Relaxed structures from a DFT study of Fe on Ga's site at the prismatic stacking fault on (11-20) in GaN (P63mc)

They can include metastable forms and reference structures, such as a clean host or a free molecule. Learned potentials proposed many of the starting structures, and made any amorphous part.

A guest at one site (FeGa119N120, net moment 5 μB), relaxed in r2SCAN:
240
Lattice="10.3685 0 0 0 11.0286 0 -2.5921 0 24.0629" pbc="T T T"
Fe -0.001 0.92 0.732
N 3.229 0.92 0.731
Ga 5.184 0.919 0.731
N 8.4 0.92 0.732
N 0.635 4.596 0.731
Ga 2.588 4.597 0.732
N 5.82 4.596 0.731
Ga 7.773 4.596 0.732
Ga -0.003 6.435 0.732
N 3.227 6.435 0.731
Ga 5.18 6.434 0.732
N 8.412 6.434 0.731
N 0.641 10.09 0.731
Ga 2.592 10.108 0.732
N 5.818 10.107 0.731
Ga 7.772 10.107 0.732
N 0.641 1.848 2.341
Ga 2.592 1.84 2.326
N 5.818 1.839 2.326
Ga 7.772 1.841 2.327
Ga -0.004 3.68 2.325
N 3.228 3.679 2.324
Ga 5.181 3.678 2.324
N 8.411 3.678 2.325
N 0.635 7.349 2.326
Ga 2.588 7.353 2.324
N 5.819 7.351 2.324
Ga 7.773 7.352 2.324
Ga -0.004 9.188 2.326
N 3.228 9.191 2.326
Ga 5.181 9.19 2.325
N 8.411 9.19 2.324
Ga -0.004 0.917 3.92
N 3.228 0.92 3.917
Ga 5.181 0.918 3.917
N 8.411 0.921 3.917
N 0.635 4.597 3.919
Ga 2.588 4.597 3.916
N 5.819 4.594 3.916
Ga 7.772 4.597 3.917
Ga -0.005 6.433 3.918
N 3.227 6.435 3.916
Ga 5.18 6.432 3.916
N 8.411 6.435 3.916
N 0.635 10.108 3.917
Ga 2.588 10.111 3.916
N 5.82 10.108 3.916
Ga 7.773 10.111 3.915
N 0.635 1.835 5.514
Ga 2.588 1.841 5.508
N 5.819 1.835 5.51
Ga 7.773 1.841 5.509
Ga -0.003 3.673 5.509
N 3.227 3.679 5.509
Ga 5.18 3.673 5.508
N 8.411 3.68 5.509
N 5.819 7.35 5.509
N 0.635 7.35 5.51
Ga 2.589 7.356 5.508
Ga 7.772 7.356 5.508
Ga -0.004 9.188 5.509
N 3.227 9.194 5.509
Ga 5.181 9.188 5.508
N 8.411 9.194 5.509
Ga -0.007 0.907 7.098
N 3.227 0.927 7.1
Ga 5.178 0.908 7.095
N 8.411 0.927 7.101
N 0.635 4.587 7.1
Ga 2.585 4.607 7.095
N 5.819 4.587 7.1
Ga 7.77 4.607 7.095
Ga -0.007 6.422 7.095
N 3.227 6.442 7.1
Ga 5.178 6.422 7.095
N 8.411 6.442 7.1
N 0.635 10.101 7.101
Ga 2.586 10.121 7.095
N 5.819 10.102 7.1
Ga 7.77 10.121 7.095
N 0.645 1.833 8.684
N 5.83 1.833 8.682
Ga 2.59 1.857 8.697
Ga 7.774 1.857 8.697
Ga -0.002 3.658 8.697
N 3.237 3.681 8.682
Ga 5.182 3.658 8.696
N 8.422 3.681 8.682
N 0.645 7.347 8.682
N 5.83 7.348 8.682
Ga 2.59 7.371 8.696
Ga 7.774 7.371 8.696
Ga -0.002 9.172 8.697
N 3.238 9.195 8.682
Ga 5.182 9.172 8.696
N 8.422 9.195 8.682
Ga 0.004 0.933 10.246
Ga 5.188 0.933 10.245
N 3.246 0.975 10.249
N 8.431 0.975 10.249
N 0.654 4.539 10.249
N 5.838 4.539 10.249
Ga 2.596 4.581 10.245
Ga 7.781 4.581 10.245
Ga 0.004 6.448 10.245
Ga 5.188 6.448 10.245
N 3.246 6.49 10.249
N 8.431 6.49 10.249
N 0.654 10.053 10.249
Ga 2.596 10.095 10.245
N 5.838 10.053 10.249
Ga 7.781 10.095 10.245
Ga 2.596 0.934 12.098
Ga 7.78 0.934 12.098
N 0.654 0.975 12.094
N 5.838 0.976 12.094
N 3.246 4.539 12.094
N 8.431 4.539 12.094
Ga 0.004 4.581 12.098
Ga 5.188 4.581 12.098
Ga 2.596 6.448 12.098
Ga 7.781 6.448 12.098
N 0.654 6.49 12.094
N 5.838 6.49 12.094
Ga 0.004 10.095 12.098
N 3.246 10.054 12.094
Ga 5.188 10.095 12.098
N 8.431 10.053 12.094
Ga -0.002 1.857 13.647
Ga 5.182 1.857 13.646
Ga 2.59 3.658 13.646
Ga 7.774 3.658 13.646
Ga -0.002 7.371 13.646
Ga 5.182 7.371 13.646
Ga 2.59 9.172 13.646
Ga 7.774 9.172 13.646
N 3.238 1.834 13.661
N 8.422 1.834 13.661
N 0.645 3.681 13.661
N 5.83 3.681 13.661
N 3.238 7.348 13.661
N 8.422 7.348 13.661
N 0.645 9.196 13.661
N 5.83 9.196 13.661
N 0.635 0.927 15.243
Ga 2.585 0.908 15.248
N 5.819 0.927 15.243
Ga 7.77 0.908 15.247
Ga -0.007 4.607 15.248
N 3.227 4.587 15.243
Ga 5.178 4.607 15.248
N 8.411 4.587 15.243
N 0.635 6.442 15.243
Ga 2.585 6.422 15.248
N 5.819 6.442 15.243
Ga 7.77 6.422 15.247
Ga -0.007 10.121 15.248
N 3.227 10.102 15.243
Ga 5.178 10.121 15.248
N 8.411 10.102 15.243
Ga -0.004 1.841 16.834
N 3.227 1.835 16.833
Ga 5.18 1.841 16.834
N 8.411 1.835 16.832
N 0.635 3.68 16.834
Ga 2.588 3.674 16.835
N 5.819 3.68 16.833
Ga 7.773 3.674 16.834
N 3.227 7.35 16.834
N 8.411 7.349 16.833
Ga -0.004 7.355 16.835
Ga 5.18 7.356 16.834
N 0.635 9.194 16.834
Ga 2.588 9.188 16.835
N 5.819 9.194 16.833
Ga 7.773 9.188 16.834
N 0.635 0.921 18.426
Ga 2.588 0.918 18.426
N 5.819 0.921 18.426
Ga 7.772 0.918 18.424
N -1.958 4.594 18.426
Ga -0.004 4.597 18.427
N 3.227 4.594 18.427
Ga 5.18 4.597 18.427
N 0.635 6.435 18.427
Ga 2.588 6.432 18.427
N 5.819 6.435 18.427
Ga 7.772 6.432 18.426
N -1.957 10.108 18.425
Ga -0.004 10.111 18.427
N 3.227 10.108 18.427
Ga 5.18 10.111 18.426
N -1.958 1.837 20.013
Ga -0.004 1.839 20.018
N 3.227 1.838 20.017
Ga 5.18 1.839 20.017
N 0.635 3.677 20.018
Ga 2.588 3.676 20.019
N 5.819 3.677 20.018
Ga 7.773 3.675 20.018
N -1.957 7.353 20.017
Ga -0.004 7.353 20.018
N 3.227 7.352 20.018
Ga 5.18 7.354 20.018
N 0.635 9.191 20.018
Ga 2.588 9.19 20.018
N 5.819 9.192 20.018
Ga 7.773 9.191 20.017
N 0.636 0.919 21.609
Ga 2.589 0.919 21.609
N 5.819 0.92 21.609
Ga 7.772 0.919 21.606
N -1.957 4.598 21.607
Ga -0.004 4.596 21.61
N 3.227 4.596 21.61
Ga 5.18 4.596 21.609
N 0.635 6.434 21.61
Ga 2.588 6.434 21.61
N 5.819 6.434 21.61
Ga 7.772 6.434 21.608
N -1.957 10.109 21.609
Ga -0.004 10.11 21.61
N 3.228 10.109 21.61
Ga 5.181 10.11 21.61
N -1.951 1.848 23.185
Ga 0 1.84 23.2
N 3.225 1.839 23.2
Ga 5.18 1.84 23.2
N 0.636 3.679 23.203
Ga 2.589 3.678 23.202
N 5.819 3.678 23.201
Ga 7.772 3.68 23.201
N -1.958 7.349 23.2
Ga -0.004 7.353 23.202
N 3.227 7.352 23.202
Ga 5.18 7.352 23.202
N 0.636 9.191 23.201
Ga 2.589 9.19 23.201
N 5.819 9.19 23.202
Ga 7.772 9.188 23.2

A guest at one site (FeGa119N120, net moment 5 μB), relaxed in r2SCAN:
240
Lattice="10.3685 0 0 0 11.0286 0 -2.5921 0 24.0629" pbc="T T T"
Ga -0.003 0.919 0.731
N 3.228 0.92 0.73
Ga 5.181 0.919 0.731
N 8.412 0.92 0.731
N 0.636 4.596 0.731
Ga 2.589 4.596 0.731
N 5.82 4.596 0.731
Ga 7.773 4.596 0.731
Ga -0.003 6.434 0.731
N 3.228 6.434 0.731
Ga 5.181 6.434 0.731
N 8.412 6.434 0.731
N 0.636 10.11 0.731
Ga 2.589 10.11 0.731
N 5.82 10.11 0.731
Ga 7.773 10.11 0.731
N 0.636 1.838 2.322
Ga 2.589 1.839 2.32
N 5.82 1.839 2.323
Ga 7.774 1.839 2.322
Ga -0.003 3.677 2.322
N 3.228 3.678 2.323
Ga 5.181 3.677 2.323
N 8.412 3.677 2.323
N 0.636 7.353 2.323
Ga 2.589 7.354 2.323
N 5.82 7.353 2.323
Ga 7.773 7.354 2.323
Ga -0.003 9.191 2.322
N 3.228 9.191 2.323
Ga 5.181 9.191 2.323
N 8.412 9.192 2.323
Ga -0.003 0.918 3.913
N 3.228 0.921 3.91
Ga 5.182 0.919 3.913
N 8.412 0.921 3.914
N 0.636 4.595 3.914
Ga 2.589 4.598 3.914
N 5.82 4.595 3.914
Ga 7.773 4.597 3.914
Ga -0.003 6.433 3.914
N 3.228 6.436 3.915
Ga 5.181 6.433 3.914
N 8.412 6.436 3.915
N 0.636 10.109 3.914
Ga 2.589 10.111 3.914
N 5.82 10.109 3.915
Ga 7.773 10.111 3.914
N 0.636 1.836 5.506
Ga 2.589 1.843 5.499
N 5.821 1.836 5.506
Ga 7.774 1.842 5.505
Ga -0.003 3.674 5.506
N 3.228 3.681 5.507
Ga 5.182 3.675 5.506
N 8.412 3.68 5.508
N 0.635 7.35 5.508
Ga 2.589 7.356 5.507
N 5.82 7.35 5.508
Ga 7.774 7.356 5.507
Ga -0.003 9.188 5.506
N 3.228 9.193 5.507
Ga 5.181 9.188 5.506
N 8.412 9.194 5.507
Ga -0.005 0.907 7.091
N 3.229 0.926 7.085
Ga 5.179 0.909 7.091
N 8.413 0.927 7.097
N 0.636 4.587 7.098
Ga 2.587 4.609 7.093
N 5.82 4.589 7.098
Ga 7.771 4.608 7.093
Ga -0.006 6.422 7.094
N 3.227 6.444 7.1
Ga 5.178 6.423 7.094
N 8.412 6.443 7.099
N 0.635 10.101 7.098
Ga 2.586 10.121 7.093
N 5.819 10.102 7.098
Ga 7.77 10.122 7.093
N 0.649 1.832 8.678
N 5.834 1.836 8.675
Ga 2.594 1.855 8.678
Ga 7.777 1.859 8.692
Ga 0.001 3.658 8.695
N 3.239 3.68 8.679
Ga 5.184 3.659 8.695
N 8.425 3.682 8.68
N 0.646 7.347 8.681
N 5.829 7.349 8.681
Ga 2.59 7.372 8.698
Ga 7.774 7.371 8.696
Ga -0.003 9.17 8.693
N 3.235 9.2 8.685
Ga 5.18 9.174 8.696
N 8.421 9.196 8.679
Ga 0.004 0.931 10.24
Ga 5.196 0.936 10.239
N 3.257 0.977 10.225
N 8.43 0.976 10.246
N 0.656 4.538 10.249
N 5.84 4.54 10.248
Ga 2.598 4.576 10.247
Ga 7.782 4.581 10.244
Ga 0.005 6.447 10.245
Ga 5.189 6.448 10.245
N 3.247 6.487 10.248
N 8.432 6.49 10.248
N 0.65 10.053 10.246
Ga 2.59 10.105 10.247
N 5.84 10.056 10.246
Ga 7.782 10.096 10.242
Fe 2.604 0.95 12.085
Ga 7.784 0.934 12.098
N 0.651 0.969 12.094
N 5.84 0.977 12.093
N 3.248 4.539 12.097
N 8.433 4.539 12.093
Ga 0.007 4.579 12.098
Ga 5.19 4.581 12.098
Ga 2.598 6.449 12.098
Ga 7.781 6.448 12.098
N 0.655 6.489 12.094
N 5.839 6.491 12.094
N 3.253 10.035 12.085
Ga 0 10.089 12.096
Ga 5.194 10.096 12.096
N 8.428 10.051 12.092
Ga 7.777 3.658 13.647
Ga -0.001 7.37 13.647
Ga 5.181 7.372 13.646
Ga 2.588 9.178 13.649
Ga 7.774 9.172 13.647
N 3.247 1.839 13.686
N 8.424 1.833 13.663
Ga 0.001 1.855 13.651
Ga 5.184 1.859 13.651
N 0.648 3.679 13.662
Ga 2.593 3.656 13.65
N 5.834 3.683 13.661
N 8.423 7.348 13.661
N 3.237 7.351 13.662
N 0.645 9.196 13.661
N 5.829 9.197 13.662
N 0.636 0.926 15.247
N 5.823 0.926 15.246
Ga 7.772 0.907 15.25
Ga -0.005 4.606 15.249
N 3.228 4.592 15.247
Ga 5.178 4.608 15.248
N 8.413 4.588 15.244
N 0.635 6.442 15.244
Ga 2.586 6.425 15.25
N 5.82 6.443 15.243
Ga 7.771 6.422 15.248
Ga -0.006 10.121 15.249
N 3.228 10.102 15.246
Ga 5.178 10.122 15.249
N 8.412 10.101 15.243
Ga 2.588 0.909 15.255
Ga -0.002 1.842 16.837
N 3.228 1.836 16.843
Ga 5.181 1.841 16.836
N 8.413 1.835 16.835
N 0.637 3.68 16.835
Ga 2.591 3.674 16.836
N 5.82 3.68 16.834
Ga 7.774 3.674 16.835
N 8.412 7.349 16.834
Ga -0.003 7.355 16.836
N 3.228 7.351 16.836
Ga 5.181 7.356 16.835
N 0.636 9.194 16.835
Ga 2.589 9.188 16.837
N 5.82 9.194 16.835
Ga 7.773 9.188 16.836
N 0.636 0.92 18.429
Ga 2.589 0.918 18.432
N 5.82 0.921 18.429
Ga 7.773 0.918 18.428
N -1.956 4.594 18.427
Ga -0.003 4.597 18.428
N 3.228 4.595 18.429
Ga 5.181 4.597 18.428
N 0.636 6.435 18.428
Ga 2.589 6.433 18.428
N 5.82 6.435 18.427
Ga 7.773 6.432 18.428
N -1.956 10.108 18.427
Ga -0.003 10.111 18.428
N 3.228 10.109 18.429
Ga 5.181 10.111 18.428
N -1.956 1.838 20.019
Ga -0.003 1.839 20.02
N 3.228 1.838 20.022
Ga 5.182 1.839 20.02
N 0.636 3.677 20.019
Ga 2.589 3.676 20.02
N 5.82 3.677 20.019
Ga 7.774 3.676 20.019
N -1.956 7.352 20.019
Ga -0.003 7.353 20.019
N 3.228 7.352 20.02
Ga 5.181 7.353 20.019
N 0.636 9.191 20.019
Ga 2.589 9.19 20.02
N 5.82 9.191 20.019
Ga 7.773 9.19 20.019
N 0.636 0.919 21.611
Ga 2.589 0.919 21.612
N 5.82 0.92 21.611
Ga 7.773 0.919 21.611
N -1.956 4.596 21.611
Ga -0.003 4.596 21.611
N 3.228 4.596 21.612
Ga 5.181 4.596 21.611
N 0.636 6.434 21.611
Ga 2.589 6.434 21.611
N 5.82 6.434 21.611
Ga 7.773 6.434 21.611
N -1.956 10.11 21.611
Ga -0.003 10.11 21.611
N 3.228 10.11 21.612
Ga 5.181 10.11 21.611
N -1.956 1.839 23.202
Ga -0.003 1.839 23.202
N 3.228 1.839 23.203
Ga 5.181 1.839 23.202
N 0.636 3.677 23.202
Ga 2.589 3.677 23.203
N 5.82 3.677 23.203
Ga 7.773 3.677 23.202
N -1.956 7.353 23.202
Ga -0.003 7.353 23.202
N 3.228 7.353 23.203
Ga 5.181 7.353 23.202
N 0.636 9.191 23.203
Ga 2.589 9.191 23.203
N 5.82 9.191 23.203
Ga 7.773 9.191 23.202

A guest at one site (FeGa119N120, net moment 5 μB), relaxed in r2SCAN:
240
Lattice="10.3685 0 0 0 11.0286 0 -2.5921 0 24.0629" pbc="T T T"
Ga -0.002 0.92 0.731
N 3.229 0.92 0.731
Ga 5.182 0.919 0.731
N 8.413 0.92 0.731
N 0.636 4.596 0.731
Ga 2.59 4.596 0.731
N 5.821 4.596 0.732
Ga 7.774 4.596 0.731
Ga -0.002 6.434 0.731
N 3.229 6.434 0.731
Ga 5.182 6.434 0.731
N 8.413 6.434 0.731
N 0.636 10.11 0.731
Ga 2.59 10.111 0.731
N 5.821 10.11 0.731
Ga 7.774 10.111 0.731
N 0.636 1.839 2.323
Ga 2.59 1.839 2.322
N 5.821 1.839 2.323
Ga 7.774 1.839 2.322
Ga -0.002 3.677 2.322
N 3.229 3.677 2.322
Ga 5.182 3.677 2.322
N 8.413 3.677 2.323
N 0.636 7.353 2.323
Ga 2.59 7.354 2.322
N 5.821 7.353 2.323
Ga 7.774 7.354 2.322
Ga -0.002 9.191 2.322
N 3.229 9.192 2.323
Ga 5.182 9.191 2.322
N 8.413 9.192 2.323
Ga -0.003 0.919 3.914
N 3.228 0.921 3.914
Ga 5.182 0.919 3.914
N 8.413 0.921 3.914
N 0.636 4.595 3.914
Ga 2.589 4.598 3.912
N 5.821 4.595 3.914
Ga 7.774 4.597 3.914
Ga -0.003 6.433 3.914
N 3.228 6.436 3.914
Ga 5.182 6.433 3.914
N 8.413 6.436 3.914
N 0.636 10.109 3.914
Ga 2.59 10.112 3.913
N 5.821 10.109 3.914
Ga 7.774 10.112 3.914
N 0.636 1.836 5.507
Ga 2.59 1.842 5.505
N 5.821 1.836 5.507
Ga 7.774 1.842 5.506
Ga -0.002 3.674 5.505
N 3.229 3.68 5.505
Ga 5.182 3.674 5.505
N 8.413 3.68 5.507
N 0.636 7.35 5.507
Ga 2.59 7.357 5.506
N 5.82 7.35 5.507
Ga 7.774 7.356 5.506
Ga -0.002 9.189 5.506
N 3.228 9.195 5.507
Ga 5.182 9.188 5.506
N 8.413 9.194 5.507
Ga -0.005 0.909 7.093
N 3.228 0.928 7.097
Ga 5.179 0.908 7.093
N 8.413 0.928 7.098
N 0.636 4.588 7.097
Ga 2.587 4.608 7.089
N 5.821 4.588 7.097
Ga 7.771 4.608 7.092
Ga -0.006 6.423 7.092
N 3.228 6.443 7.098
Ga 5.179 6.423 7.093
N 8.412 6.442 7.098
N 0.636 10.103 7.097
Ga 2.587 10.123 7.092
N 5.82 10.102 7.098
Ga 7.771 10.122 7.093
N 0.647 1.834 8.68
N 5.831 1.833 8.68
Ga 2.591 1.857 8.694
Ga 7.776 1.857 8.695
Ga -0.001 3.658 8.693
N 3.24 3.681 8.673
Ga 5.184 3.658 8.692
N 8.424 3.682 8.679
N 0.646 7.349 8.679
N 5.83 7.348 8.681
Ga 2.59 7.375 8.693
Ga 7.775 7.372 8.694
Ga -0.002 9.174 8.694
N 3.239 9.197 8.678
Ga 5.183 9.173 8.694
N 8.423 9.196 8.679
Ga 0.006 0.934 10.244
Ga 5.19 0.934 10.243
N 3.248 0.975 10.247
N 8.433 0.976 10.247
N 0.657 4.542 10.245
N 5.841 4.54 10.244
Ga 2.599 4.588 10.23
Ga 7.782 4.582 10.241
Ga 0.005 6.45 10.243
Ga 5.189 6.448 10.245
N 3.246 6.496 10.248
N 8.432 6.491 10.247
N 0.655 10.053 10.247
Ga 2.597 10.094 10.242
N 5.84 10.054 10.247
Ga 7.782 10.095 10.243
Ga 2.597 0.933 12.095
Ga 7.783 0.933 12.096
N 0.655 0.973 12.093
N 5.841 0.975 12.091
N 3.251 4.525 12.075
N 8.429 4.539 12.09
Ga 0.004 4.58 12.093
Ga 5.195 4.575 12.095
Ga 2.594 6.445 12.099
Ga 7.782 6.447 12.097
N 0.655 6.489 12.092
N 5.839 6.487 12.093
N 3.247 10.047 12.089
Ga 0.006 10.094 12.097
Ga 5.189 10.095 12.096
N 8.432 10.052 12.092
Ga -0.002 1.854 13.646
Ga 5.188 1.854 13.647
Ga 7.78 3.658 13.647
Ga -0.001 7.37 13.647
Ga 5.183 7.37 13.646
Ga 2.592 9.171 13.645
Ga 7.775 9.172 13.645
N 3.248 1.813 13.66
N 8.422 1.831 13.661
N 0.63 3.682 13.661
Fe 2.591 3.658 13.653
N 5.834 3.681 13.662
N 3.239 7.344 13.66
N 8.423 7.347 13.66
N 0.647 9.194 13.66
N 5.831 9.196 13.66
N 0.636 0.926 15.243
N 5.822 0.926 15.245
Ga 7.772 0.906 15.249
N 8.41 4.589 15.245
N 0.636 6.443 15.245
N 5.822 6.445 15.243
Ga 7.772 6.424 15.248
Ga -0.005 10.12 15.248
N 3.228 10.098 15.244
Ga 5.179 10.121 15.248
N 8.413 10.1 15.243
Ga 2.587 0.906 15.25
Ga -0.007 4.609 15.251
N 3.238 4.601 15.264
Ga 5.184 4.609 15.251
Ga 2.587 6.426 15.252
Ga -0.001 1.841 16.835
N 3.229 1.835 16.835
Ga 5.183 1.841 16.836
N 8.414 1.835 16.834
N 0.637 3.68 16.835
Ga 2.591 3.674 16.84
N 5.822 3.678 16.836
Ga 7.775 3.673 16.837
Ga -0.002 7.356 16.837
N 3.229 7.354 16.838
Ga 5.182 7.356 16.836
N 8.413 7.35 16.835
N 0.636 9.195 16.835
Ga 2.589 9.19 16.838
N 5.821 9.195 16.834
Ga 7.774 9.188 16.835
N 0.637 0.921 18.428
Ga 2.59 0.919 18.429
N 5.821 0.921 18.428
Ga 7.774 0.918 18.428
N -1.955 4.594 18.428
Ga -0.002 4.597 18.429
N 3.228 4.594 18.433
Ga 5.181 4.597 18.428
N 0.637 6.435 18.428
Ga 2.59 6.432 18.429
N 5.821 6.435 18.427
Ga 7.774 6.432 18.428
N -1.956 10.109 18.427
Ga -0.003 10.112 18.428
N 3.229 10.11 18.429
Ga 5.182 10.112 18.428
N -1.956 1.838 20.019
Ga -0.002 1.839 20.019
N 3.229 1.838 20.02
Ga 5.182 1.839 20.02
N 0.636 3.677 20.02
Ga 2.59 3.676 20.023
N 5.821 3.677 20.02
Ga 7.774 3.676 20.02
N -1.956 7.353 20.019
Ga -0.002 7.354 20.019
N 3.229 7.353 20.02
Ga 5.182 7.353 20.019
N 0.637 9.192 20.019
Ga 2.59 9.191 20.02
N 5.821 9.191 20.019
Ga 7.774 9.191 20.019
N 0.637 0.92 21.611
Ga 2.59 0.919 21.611
N 5.821 0.92 21.611
Ga 7.774 0.919 21.611
N -1.956 4.596 21.611
Ga -0.002 4.596 21.611
N 3.229 4.596 21.613
Ga 5.182 4.596 21.611
N 0.637 6.434 21.611
Ga 2.59 6.434 21.611
N 5.821 6.434 21.611
Ga 7.774 6.434 21.611
N -1.956 10.11 21.611
Ga -0.002 10.11 21.611
N 3.229 10.11 21.611
Ga 5.182 10.11 21.611
N -1.956 1.839 23.202
Ga -0.002 1.839 23.202
N 3.229 1.839 23.203
Ga 5.182 1.839 23.202
N 0.636 3.677 23.203
Ga 2.59 3.677 23.203
N 5.821 3.677 23.203
Ga 7.774 3.677 23.202
N -1.956 7.353 23.202
Ga -0.002 7.353 23.202
N 3.229 7.353 23.203
Ga 5.182 7.353 23.202
N 0.636 9.191 23.202
Ga 2.59 9.191 23.203
N 5.821 9.191 23.202
Ga 7.774 9.191 23.202

A guest at one site (FeGa119N120, net moment 5 μB), relaxed in r2SCAN:
240
Lattice="10.3685 0 0 0 11.0286 0 -2.5921 0 24.0629" pbc="T T T"
Ga -0.003 0.919 0.731
N 3.228 0.919 0.731
Ga 5.181 0.919 0.732
N 8.412 0.919 0.731
N 0.636 4.595 0.731
Ga 2.589 4.596 0.731
N 5.82 4.595 0.732
Ga 7.773 4.596 0.731
Ga -0.003 6.433 0.731
N 3.228 6.434 0.731
Ga 5.181 6.433 0.731
N 8.412 6.434 0.731
N 0.636 10.11 0.731
Ga 2.589 10.11 0.731
N 5.82 10.11 0.731
Ga 7.773 10.11 0.731
N 0.636 1.838 2.323
Ga 2.589 1.839 2.323
N 5.82 1.838 2.324
Ga 7.773 1.839 2.323
Ga -0.003 3.676 2.323
N 3.228 3.677 2.323
Ga 5.181 3.676 2.323
N 8.412 3.677 2.323
N 0.636 7.352 2.323
Ga 2.589 7.353 2.322
N 5.82 7.352 2.323
Ga 7.773 7.353 2.323
Ga -0.003 9.19 2.323
N 3.228 9.191 2.323
Ga 5.181 9.19 2.323
N 8.412 9.191 2.323
Ga -0.003 0.918 3.914
N 3.228 0.92 3.914
Ga 5.181 0.918 3.914
N 8.412 0.921 3.914
N 0.636 4.594 3.914
Ga 2.589 4.597 3.914
N 5.82 4.594 3.915
Ga 7.773 4.597 3.914
Ga -0.003 6.432 3.914
N 3.228 6.435 3.914
Ga 5.181 6.432 3.914
N 8.412 6.435 3.914
N 0.636 10.108 3.914
Ga 2.589 10.111 3.914
N 5.82 10.108 3.914
Ga 7.773 10.111 3.914
N 0.636 1.835 5.507
Ga 2.589 1.841 5.505
N 5.82 1.835 5.507
Ga 7.774 1.841 5.506
Ga -0.003 3.673 5.506
N 3.228 3.679 5.507
Ga 5.182 3.673 5.506
N 8.412 3.679 5.507
N 0.636 7.349 5.507
N 5.82 7.349 5.507
Ga 2.589 7.355 5.506
Ga 7.774 7.355 5.506
Ga -0.003 9.188 5.506
N 3.228 9.193 5.507
Ga 5.182 9.188 5.506
N 8.412 9.194 5.507
Ga -0.006 0.908 7.093
N 3.228 0.927 7.096
Ga 5.179 0.908 7.093
N 8.412 0.927 7.098
N 0.636 4.587 7.098
Ga 2.587 4.607 7.093
N 5.82 4.587 7.098
Ga 7.771 4.607 7.093
Ga -0.006 6.422 7.093
N 3.228 6.441 7.097
Ga 5.179 6.422 7.093
N 8.412 6.441 7.098
N 0.636 10.102 7.098
Ga 2.587 10.121 7.092
N 5.82 10.102 7.098
Ga 7.771 10.121 7.093
N 0.647 1.833 8.679
N 5.831 1.833 8.679
Ga 2.591 1.856 8.693
Ga 7.775 1.857 8.694
Ga -0.001 3.658 8.695
N 3.239 3.681 8.68
Ga 5.183 3.658 8.695
N 8.423 3.681 8.68
N 0.646 7.348 8.679
N 5.831 7.347 8.679
Ga 2.591 7.371 8.693
Ga 7.775 7.371 8.694
Ga -0.001 9.172 8.694
N 3.239 9.195 8.678
Ga 5.183 9.172 8.694
N 8.423 9.195 8.679
Ga 0.006 0.933 10.242
Ga 5.19 0.932 10.242
N 3.248 0.972 10.242
N 8.432 0.975 10.246
N 0.655 4.539 10.247
N 5.839 4.539 10.248
Ga 2.597 4.581 10.242
Ga 7.781 4.581 10.243
Ga 0.005 6.448 10.242
Ga 5.189 6.448 10.243
N 3.247 6.491 10.246
N 8.431 6.49 10.247
N 0.656 10.053 10.247
Ga 2.598 10.093 10.241
N 5.84 10.052 10.247
Ga 7.782 10.095 10.243
Ga 2.598 0.934 12.092
Ga 7.783 0.933 12.095
N 0.655 0.976 12.091
N 5.842 0.974 12.091
N 3.247 4.544 12.092
N 8.432 4.54 12.092
Ga 0.005 4.582 12.096
Ga 5.189 4.582 12.097
Ga 2.597 6.45 12.094
Ga 7.782 6.449 12.096
N 0.655 6.491 12.092
N 5.84 6.491 12.092
Ga 0.006 10.095 12.096
N 3.248 10.053 12.091
Ga 5.19 10.095 12.096
N 8.433 10.053 12.092
N 3.246 1.842 13.641
Ga -0.002 1.859 13.642
Ga 5.187 1.858 13.642
Ga 2.591 3.662 13.644
Ga 7.776 3.66 13.645
Ga -0.001 7.371 13.645
Ga 5.183 7.372 13.645
Ga 2.591 9.17 13.643
Ga 7.776 9.172 13.644
N 8.422 1.835 13.658
N 0.647 3.682 13.659
N 5.832 3.684 13.66
N 3.239 7.345 13.658
N 8.423 7.347 13.66
N 0.647 9.195 13.66
N 5.832 9.196 13.659
N 0.625 0.929 15.243
Fe 2.59 0.91 15.247
N 5.821 0.929 15.242
Ga 7.774 0.908 15.247
Ga -0.005 4.607 15.247
N 3.228 4.588 15.243
Ga 5.179 4.608 15.247
N 8.413 4.588 15.243
N 0.636 6.442 15.243
Ga 2.587 6.423 15.247
N 5.82 6.443 15.243
Ga 7.771 6.423 15.247
Ga -0.006 10.119 15.247
N 3.234 10.084 15.242
Ga 5.182 10.12 15.247
N 8.411 10.1 15.243
Ga -0.004 1.843 16.838
Ga 5.186 1.843 16.837
N 8.41 1.837 16.836
N 0.636 3.681 16.835
Ga 2.589 3.678 16.837
N 5.821 3.682 16.834
Ga 7.774 3.675 16.835
N 3.228 7.347 16.836
N 8.412 7.349 16.834
Ga -0.003 7.355 16.835
Ga 5.181 7.356 16.835
N 0.636 9.193 16.834
Ga 2.589 9.186 16.837
N 5.821 9.194 16.835
Ga 7.774 9.188 16.835
N 3.234 1.845 16.852
N 0.636 0.921 18.428
Ga 2.589 0.918 18.432
N 5.821 0.92 18.429
Ga 7.774 0.918 18.429
N -1.956 4.595 18.428
Ga -0.003 4.598 18.428
N 3.228 4.598 18.431
Ga 5.181 4.598 18.427
N 0.635 6.436 18.428
Ga 2.588 6.434 18.43
N 5.82 6.436 18.427
Ga 7.773 6.433 18.427
N -1.956 10.108 18.427
Ga -0.003 10.111 18.427
N 3.228 10.108 18.428
Ga 5.181 10.111 18.428
N -1.956 1.838 20.02
Ga -0.003 1.839 20.02
N 3.228 1.838 20.024
Ga 5.181 1.839 20.02
N 0.636 3.677 20.019
Ga 2.59 3.676 20.02
N 5.82 3.677 20.019
Ga 7.773 3.676 20.019
N -1.957 7.353 20.019
Ga -0.003 7.354 20.02
N 3.228 7.353 20.02
Ga 5.181 7.354 20.019
N 0.636 9.192 20.019
Ga 2.589 9.191 20.02
N 5.82 9.192 20.019
Ga 7.773 9.191 20.019
N 0.635 0.919 21.612
Ga 2.589 0.919 21.614
N 5.82 0.92 21.611
Ga 7.773 0.919 21.611
N -1.956 4.595 21.611
Ga -0.003 4.596 21.611
N 3.228 4.596 21.612
Ga 5.181 4.596 21.611
N 0.636 6.434 21.611
Ga 2.589 6.434 21.611
N 5.82 6.434 21.611
Ga 7.773 6.434 21.611
N -1.956 10.11 21.611
Ga -0.003 10.11 21.611
N 3.228 10.11 21.612
Ga 5.181 10.11 21.611
N -1.957 1.838 23.203
Ga -0.003 1.839 23.203
N 3.228 1.839 23.204
Ga 5.181 1.839 23.203
N 0.636 3.677 23.203
Ga 2.589 3.676 23.203
N 5.82 3.677 23.202
Ga 7.773 3.676 23.202
N -1.956 7.353 23.202
Ga -0.003 7.353 23.203
N 3.228 7.353 23.203
Ga 5.181 7.353 23.203
N 0.636 9.191 23.202
Ga 2.589 9.19 23.203
N 5.82 9.191 23.203
Ga 7.773 9.191 23.202
